Relaxed point defects in SrHfO3 (Pnma)

Each is one defect in a periodic cell, named by the atoms that it adds and removes. Nearby atoms may have rearranged, and its site needn't be the most stable one. Unless it was free, the lattice is the bulk crystal's, which may come from another functional.

N in place of one O atom (Hf16NO47Sr16, charge +1, atomic moments summing to 1.4 μB), relaxed in r2SCAN:
80
Lattice="0 0 11.5367 -5.7977 -8.1643 5.7684 5.7977 -8.1643 5.7684" pbc="T T T"
Hf -2.899 -4.085 2.894
Sr -0.165 -2.056 2.918
O 1.292 -3.79 4.166
O -1.608 -3.802 4.486
O -0.073 -6.125 5.398
Sr -2.772 -6.124 5.795
Sr 3.024 -6.124 5.809
Hf -0.001 -4.082 5.764
O 0.072 -2.036 6.14
O -4.189 -7.868 7.08
O 1.607 -7.89 7.051
O 1.605 -4.36 7.053
O -1.298 -7.875 7.383
O 4.497 -7.901 7.363
O -1.301 -4.376 7.381
O -2.798 -10.274 8.195
O 2.96 -10.208 8.297
Hf -2.9 -8.329 8.628
Sr 0.168 -6.124 8.604
Sr -0.088 -10.233 8.677
Hf 2.894 -8.167 8.651
Hf 2.894 -4.082 8.65
Sr -0.088 -2.016 8.677
N -2.909 -6.125 8.939
O 2.845 -6.124 9.012
O -4.489 -8.447 9.924
O 1.287 -8.436 9.935
O 1.288 -3.812 9.936
O 1.297 -11.974 9.951
O -1.601 -11.963 10.242
O -1.625 -8.47 10.243
O 4.199 -8.433 10.243
O -1.625 -3.782 10.241
O -0.126 -6.125 11.133
O -0.074 -14.289 11.182
Hf -0.005 -12.244 11.537
Sr -3.027 -10.229 11.543
Sr 2.763 -10.176 11.45
Hf -0.004 -8.158 11.535
Hf -0.004 -4.092 11.535
Sr 3.04 -6.124 11.555
Sr -2.765 -6.124 11.656
O 0.08 -10.201 11.917
O 0.078 -2.048 11.916
O 1.607 -12.546 12.849
O -4.19 -7.887 12.828
O 1.597 -7.848 12.817
O 1.595 -4.401 12.818
O -1.304 -12.512 13.128
O -1.301 -7.881 13.134
O 4.511 -7.842 13.127
O -1.303 -4.369 13.132
O 3.001 -10.14 13.964
O -2.839 -10.205 14.066
Sr 0.039 -14.288 14.374
Hf 2.897 -12.084 14.396
Hf -2.9 -8.164 14.431
Hf 2.899 -8.128 14.417
Sr 0.122 -6.125 14.394
Hf 2.898 -4.121 14.417
Sr -0.166 -10.192 14.455
O -2.97 -6.124 14.789
O 2.817 -6.124 14.83
O 1.309 -11.964 15.693
O 1.29 -8.457 15.7
O -4.503 -8.438 15.717
O -1.598 -11.982 16.01
O 4.195 -8.451 16.013
O -1.61 -8.447 16.025
O -0.036 -14.289 16.899
Sr -3.035 -10.239 17.219
Hf 0.002 -16.32 17.308
Hf 0.002 -12.257 17.308
Sr 2.771 -10.185 17.312
Hf -0.001 -8.167 17.301
Hf 5.793 -8.169 17.306
O 0.072 -10.212 17.678
O 1.606 -12.526 18.598
O -1.289 -12.572 18.893
Sr 0.133 -14.288 20.175

N in place of one O atom (Hf16NO47Sr16, charge +3), loosely relaxed in r2SCAN:
80
Lattice="0 0 11.5367 -5.7977 -8.1643 5.7684 5.7977 -8.1643 5.7684" pbc="T T T"
Hf 0.006 -0.018 0.027
Hf 2.852 -4.085 2.913
Sr -0.148 -2.064 2.926
O 1.268 -3.809 4.144
O -1.644 -3.904 4.543
O 0.022 -6.158 5.384
Sr -2.754 -6.203 5.73
Hf 0.003 -8.179 5.781
Sr 2.999 -6.138 5.821
Hf 0.037 -4.111 5.751
Hf -0.004 -0.022 5.776
O 0.028 -2.074 6.139
O 1.677 -4.341 7.027
O -4.186 -7.925 7.071
O 1.603 -7.938 7.08
O 4.464 -7.953 7.339
O -1.294 -7.884 7.388
O -1.123 -4.557 7.419
O -2.782 -10.238 8.281
O 2.972 -10.211 8.398
Sr 0.301 -6.244 8.638
Hf 2.887 -12.259 8.666
Sr -0.12 -10.152 8.718
Hf -2.92 -8.22 8.67
Hf 2.908 -8.176 8.669
Hf -2.533 -4.343 8.716
Sr 0.024 -1.995 8.671
O 2.887 -6.126 9.001
O -3.169 -6.141 9.123
O 1.263 -11.98 9.95
O -4.512 -8.519 9.958
O 1.301 -8.389 9.968
O 1.293 -3.847 9.952
O 4.215 -8.373 10.237
O -1.652 -12.028 10.297
O -1.626 -8.409 10.254
O -1.709 -3.805 10.397
O -0.097 -6.116 11.174
O 0.022 -14.261 11.313
Sr 2.767 -10.167 11.382
Hf -0.08 -12.196 11.518
Sr -3.046 -10.191 11.532
Hf -0.034 -8.151 11.547
Sr 2.956 -6.205 11.555
Hf 0.023 -4.1 11.586
Sr -2.791 -6.191 11.67
O -0.022 -10.183 11.852
O 0.082 -2.053 11.91
O 1.64 -4.387 12.819
O 1.739 -12.148 12.914
O -4.244 -7.931 12.863
O 1.56 -7.913 12.861
O 4.453 -7.951 13.122
O -1.233 -12.476 13.193
O -1.334 -7.897 13.157
O -1.255 -4.343 13.205
O 2.894 -10.371 13.917
N 1.691 -11.223 14.068
O -2.936 -10.195 14.111
Sr -0.009 -14.392 14.402
Hf -2.885 -12.249 14.432
Sr -0.399 -10.011 14.442
Hf -2.95 -8.139 14.436
Hf 2.866 -8.127 14.442
Sr 0.102 -6.129 14.406
O 2.811 -6.154 14.808
O -3.059 -6.117 14.752
O 1.312 -8.53 15.726
O -4.518 -8.402 15.734
O -1.503 -11.972 16.008
O 4.224 -8.448 15.975
O -1.65 -8.365 16.058
O 0.033 -14.259 16.928
Sr -3.051 -10.194 17.273
Sr 2.829 -10.115 17.411
Hf -0.115 -12.287 17.49
O 0.093 -10.25 17.628
O 1.686 -12.428 18.466
O -1.262 -12.596 18.999
Sr 0.071 -14.383 20.285

N in place of one O atom (Hf16NO47Sr16, charge +2, atomic moments summing to 0.7 μB), loosely relaxed in r2SCAN:
80
Lattice="0 0 11.5367 -5.7977 -8.1643 5.7684 5.7977 -8.1643 5.7684" pbc="T T T"
Hf -2.886 -4.093 2.912
Sr -0.143 -2.048 2.896
O 1.302 -3.799 4.16
O -1.574 -3.781 4.482
O -0.084 -6.102 5.437
Sr -2.757 -6.249 5.701
Hf -0.017 -8.159 5.768
Sr 2.936 -6.176 5.78
Hf 0.001 -4.057 5.77
O 0.102 -2.009 6.117
O -4.185 -8.009 6.993
O 1.655 -4.346 7.03
O 1.576 -7.88 7.066
O 4.429 -7.992 7.288
O -1.31 -7.842 7.378
O -1.27 -4.236 7.422
O -2.809 -10.251 8.225
O 2.894 -10.204 8.374
Hf -2.928 -8.29 8.591
Hf 2.861 -8.162 8.641
Sr 0.162 -6.094 8.592
Sr -0.087 -10.194 8.657
N -3.145 -6.017 8.729
Sr 0 -1.998 8.654
O 2.919 -6.113 8.962
O -4.503 -8.421 9.907
O 1.283 -8.393 9.937
O 1.318 -3.848 9.932
O 1.381 -12.039 10.119
O -1.647 -8.401 10.23
O 4.23 -8.36 10.193
O -1.624 -11.898 10.252
O -1.583 -3.683 10.302
O -0.171 -6.105 11.123
O -0.107 -14.266 11.218
Sr 2.805 -10.104 11.388
Hf -0.152 -12.219 11.451
Sr -3.095 -10.157 11.502
Hf -0.013 -8.134 11.531
Sr 3.046 -6.103 11.538
Hf -0.008 -0.019 11.505
Sr -2.804 -6.086 11.608
Hf 0.025 -4.083 11.552
O 0.168 -10.224 11.922
O 0.11 -2.054 11.881
O -4.177 -7.88 12.8
O 1.578 -7.777 12.806
O 1.611 -4.406 12.818
O -1.287 -7.906 13.128
O 4.488 -7.883 13.093
O -1.289 -4.319 13.148
O -1.154 -12.445 13.21
O 1.933 -13.493 13.52
O 2.772 -10.152 13.881
O -2.871 -10.195 14.052
Hf -2.875 -12.225 14.411
Hf -2.887 -8.158 14.397
Hf 2.884 -8.128 14.389
Sr 0.106 -6.125 14.407
Hf 2.876 -4.109 14.384
Sr -0.165 -14.438 14.454
Hf 3.009 -12.001 14.545
Sr -0.125 -10.159 14.465
O -2.927 -6.124 14.75
O 2.867 -6.116 14.814
O -4.509 -8.378 15.672
O 1.304 -8.387 15.725
O 1.372 -11.857 15.775
O 4.208 -8.5 15.94
O -1.584 -11.968 16.023
O -1.622 -8.414 16.025
O -0.012 -14.26 16.951
Sr -3.031 -10.205 17.239
Hf 0.009 -16.308 17.3
Hf 0.013 -12.217 17.318
Sr 2.786 -10.128 17.38
O 0.056 -10.178 17.703
O 1.584 -12.498 18.659
O -1.278 -12.531 18.92
Sr 0.129 -14.317 20.144

N in place of one O atom (Hf16NO47Sr16, atomic moments summing to 0.7 μB), loosely relaxed in r2SCAN:
80
Lattice="0 0 11.5367 -5.7977 -8.1643 5.7684 5.7977 -8.1643 5.7684" pbc="T T T"
Hf 2.89 -4.082 2.899
Sr -0.136 -2.034 2.911
O 1.283 -3.768 4.156
O -1.604 -3.8 4.477
O -0.045 -6.127 5.365
Sr -2.738 -6.135 5.785
Sr 3.041 -6.121 5.806
Hf 0.018 -4.081 5.754
O 0.076 -2.038 6.151
O -4.18 -7.88 7.042
O 1.64 -4.356 7.034
O 1.612 -7.875 7.05
O -1.235 -4.404 7.345
O -1.287 -7.863 7.368
O 4.513 -7.878 7.369
O -2.814 -10.199 8.274
O 2.979 -10.205 8.269
Hf 2.904 -8.166 8.646
Sr 0.154 -6.126 8.62
Hf -2.846 -4.088 8.594
Hf 2.893 -12.244 8.652
Sr -0.139 -10.194 8.695
Hf -2.9 -8.162 8.651
Sr -0.123 -2.035 8.685
O -3.003 -6.106 9.045
O 2.831 -6.12 9.024
O 1.277 -11.947 9.917
O -4.51 -8.445 9.933
O 1.294 -8.445 9.934
O 1.3 -3.792 9.931
O -1.552 -3.789 10.203
O -1.623 -11.962 10.275
O 4.189 -8.451 10.252
O -1.609 -8.437 10.252
O -0.085 -14.285 11.157
O -0.058 -6.121 11.156
Hf -0.001 -16.324 11.536
Hf 0.012 -12.246 11.534
Sr -3.028 -10.198 11.506
Sr 2.761 -10.207 11.495
Hf 0.001 -8.159 11.534
Hf 5.795 -8.163 11.536
Hf 0.006 -4.078 11.525
Sr -2.771 -6.117 11.572
Sr 3.02 -6.122 11.565
O 0.079 -10.2 11.91
O 0.078 -2.036 11.915
O 1.67 -12.525 12.744
O -4.188 -7.877 12.819
O 1.607 -7.873 12.819
O 1.606 -4.364 12.824
O -1.287 -7.878 13.137
O 4.504 -7.88 13.139
O -1.314 -4.363 13.105
O -1.248 -12.508 13.168
O -2.816 -10.2 14.041
O 2.957 -10.213 14.036
Sr 0.137 -14.281 14.391
Hf -2.89 -12.242 14.426
Sr -0.164 -10.198 14.429
Hf -2.897 -8.159 14.42
Hf 2.894 -8.161 14.424
Sr 0.124 -6.113 14.376
O -2.961 -6.122 14.803
O 2.791 -6.128 14.821
N 1.303 -12.004 15.705
O 1.285 -8.482 15.699
O -4.51 -8.441 15.699
O 4.188 -8.452 16.019
O -1.611 -8.445 16.026
O -1.649 -11.957 16.063
O -0.072 -14.281 16.927
Sr -3.045 -10.192 17.276
Sr 2.793 -10.235 17.269
Hf 0.011 -8.162 17.299
Hf -0.048 -12.247 17.356
O 0.069 -10.21 17.688
O 1.583 -12.557 18.617
O -1.308 -12.561 18.956
Sr 0.141 -14.295 20.16

N in place of one O atom (Hf40NO119Sr40, charge -1), relaxed in r2SCAN:
200
Lattice="5.7977 8.1643 -11.5367 5.7977 -8.1643 -11.5367 -11.5954 8.1643 -5.7684" pbc="T T T"
O 2.975 6.114 -26.337
Sr -0.136 6.127 -25.924
O 1.278 4.363 -24.688
O 1.285 7.897 -24.685
O 4.176 4.359 -24.341
O -1.621 7.863 -24.345
O 5.724 2.038 -23.449
Hf 0.001 4.078 -23.075
Hf 5.8 4.08 -23.071
Sr 2.761 6.124 -23.106
Hf -0.005 8.163 -23.07
Sr 8.838 2.041 -23.036
Sr -2.746 10.226 -23.03
O 0.083 6.117 -22.695
O 7.422 0.28 -21.803
O 1.625 3.796 -21.808
O 7.419 3.798 -21.803
O 1.625 8.451 -21.808
O 10.318 0.281 -21.457
O -1.282 3.797 -21.467
O 4.523 3.799 -21.461
O -1.278 8.419 -21.448
O -2.831 6.119 -20.564
O 2.98 6.123 -20.57
Hf 8.7 0 -20.187
Sr 0.143 2.041 -20.225
Sr 5.937 2.039 -20.221
Hf -2.902 4.077 -20.19
Hf 2.899 4.081 -20.191
Sr -0.14 6.123 -20.155
Hf -2.903 8.161 -20.185
Sr 0.134 10.218 -20.243
Hf -2.894 12.24 -20.188
O -2.981 2.041 -19.801
O 2.827 2.036 -19.816
O 8.611 2.038 -19.809
O -2.996 10.197 -19.799
O 1.284 -0.297 -18.924
O 7.075 -0.287 -18.919
O -4.534 4.361 -18.937
O 1.284 4.363 -18.934
O 7.057 4.358 -18.928
O -4.525 7.876 -18.916
O 1.281 7.886 -18.923
O -4.524 12.529 -18.906
O 4.179 -0.284 -18.578
O -1.61 4.361 -18.595
O 4.172 4.361 -18.575
O -1.625 7.88 -18.572
O -0.054 2.032 -17.695
O 5.716 2.038 -17.683
O -0.072 10.206 -17.692
Sr 2.764 -2.046 -17.338
Sr 8.559 -2.044 -17.333
Hf -5.797 0.003 -17.299
Hf 0.009 -0.008 -17.312
Hf 5.8 -0.001 -17.305
Sr 3.035 2.039 -17.278
Hf -5.791 4.079 -17.302
Hf 0.002 4.079 -17.304
Hf 5.797 4.081 -17.306
Sr -3.035 6.103 -17.341
Sr 2.758 6.121 -17.342
Hf 0.001 8.167 -17.309
Sr -2.759 10.205 -17.27
Hf -5.796 12.244 -17.305
Sr -2.737 2.047 -17.249
O 5.876 -2.043 -16.925
O -5.728 6.122 -16.933
O 0.091 6.127 -16.945
O 5.873 6.122 -16.929
O -5.728 14.287 -16.923
O -4.146 3.809 -16.09
O 7.422 -4.371 -16.041
O -4.17 0.268 -16.04
O 1.628 0.275 -16.04
O 7.419 0.281 -16.034
O 1.638 3.809 -16.045
O 7.404 3.803 -16.024
O -4.182 8.45 -16.031
O 1.623 8.445 -16.035
O -4.177 11.961 -16.03
O -1.264 0.25 -15.7
O 4.52 0.277 -15.693
O -1.243 3.796 -15.728
O 4.523 3.796 -15.693
O -1.274 8.467 -15.698
O -1.273 11.959 -15.684
O 2.974 -2.044 -14.797
O -2.777 6.142 -14.838
O 2.985 6.122 -14.802
Sr 0.103 2.055 -14.457
Sr -5.659 10.198 -14.451
Hf 2.9 -4.085 -14.417
Sr -0.136 -2.042 -14.391
Sr 5.656 -2.04 -14.388
Hf -2.89 -0.003 -14.427
Hf 2.895 0.001 -14.422
Sr 5.934 2.041 -14.449
Sr -5.632 2.074 -14.421
Hf -2.939 4.104 -14.4
Hf 2.903 4.08 -14.425
Sr -5.927 6.1 -14.379
Sr -0.143 6.1 -14.403
Sr 5.67 6.118 -14.389
Hf -2.894 8.156 -14.426
Hf 2.9 8.16 -14.421
Sr 0.141 10.2 -14.448
Hf -2.897 12.242 -14.419
O -2.901 2.023 -14.1
O 2.823 2.039 -14.048
O -2.976 10.203 -14.043
O 1.279 7.878 -13.153
O 1.279 -3.803 -13.148
O 1.28 -0.283 -13.148
N -4.504 4.33 -13.137
O 1.304 4.365 -13.139
O -4.513 7.881 -13.145
O 4.175 -3.803 -12.807
O -1.615 -0.298 -12.813
O 4.176 -0.28 -12.81
O -7.473 4.355 -12.778
O -1.557 4.382 -12.849
O 4.184 4.36 -12.812
O -7.42 7.891 -12.809
O -1.617 7.883 -12.809
O 4.179 7.88 -12.808
O -7.418 12.526 -12.809
O 5.709 -6.125 -11.915
O -5.924 2.02 -11.883
O -0.077 2.04 -11.915
O 5.718 2.038 -11.913
O -5.873 10.204 -11.916
Sr 2.763 -2.042 -11.566
Hf -5.774 4.09 -11.58
Sr -3.052 6.095 -11.595
Sr 2.766 6.12 -11.569
Hf -0.006 0.003 -11.538
Hf 5.797 -0.004 -11.534
Sr 3.034 2.039 -11.508
Sr -2.809 2.091 -11.549
Hf 0.003 4.084 -11.545
Hf -5.799 8.155 -11.533
Hf 0.002 8.157 -11.539
Sr -8.555 10.198 -11.507
Sr -2.759 10.197 -11.509
O 0.08 -2.043 -11.161
O 0.096 6.123 -11.151
O -5.764 6.137 -11.126
O 1.617 0.281 -10.265
O 1.619 3.793 -10.26
O -4.179 8.451 -10.264
O -4.221 3.782 -10.198
O 4.522 -4.36 -9.919
O -1.273 0.274 -9.922
O 4.509 0.289 -9.932
O -7.106 3.787 -9.887
O -1.293 3.804 -9.941
O 4.518 3.797 -9.922
O -1.273 8.443 -9.923
O -7.085 8.462 -9.926
O 2.964 -2.042 -9.029
O -8.633 6.126 -9.014
O -2.817 6.119 -9.033
O 2.975 6.121 -9.032
Hf -2.898 0.005 -8.659
Hf 2.898 -0.003 -8.653
Sr 0.13 2.042 -8.689
Hf -2.903 4.079 -8.652
Hf 2.898 4.08 -8.653
Hf -2.898 8.156 -8.659
Hf 2.898 -4.084 -8.643
Sr -0.136 -2.039 -8.624
Sr -5.938 6.095 -8.624
Sr -0.138 6.122 -8.622
Hf -8.696 8.167 -8.647
O -2.956 2.038 -8.263
O 2.818 2.04 -8.273
O 1.278 -0.279 -7.38
O -4.502 4.368 -7.354
O 1.28 4.365 -7.38
O -10.322 7.885 -7.38
O -1.62 -0.286 -7.041
O -7.425 4.359 -7.021
O -1.612 4.364 -7.041
O -7.413 7.879 -7.042
O -0.078 2.04 -6.147
Sr 2.773 -2.043 -5.785
Hf 0 -0.002 -5.769
Hf -5.796 4.078 -5.764
Hf 0.002 4.08 -5.769
Sr -8.839 6.125 -5.801
Sr -2.762 2.041 -5.735
O -5.711 6.117 -5.389
O 1.617 0.281 -4.493
O -4.179 3.792 -4.486
O -1.278 0.284 -4.157
O -1.279 3.8 -4.156
Sr 0.138 2.039 -2.912
O -2.973 2.038 -2.503
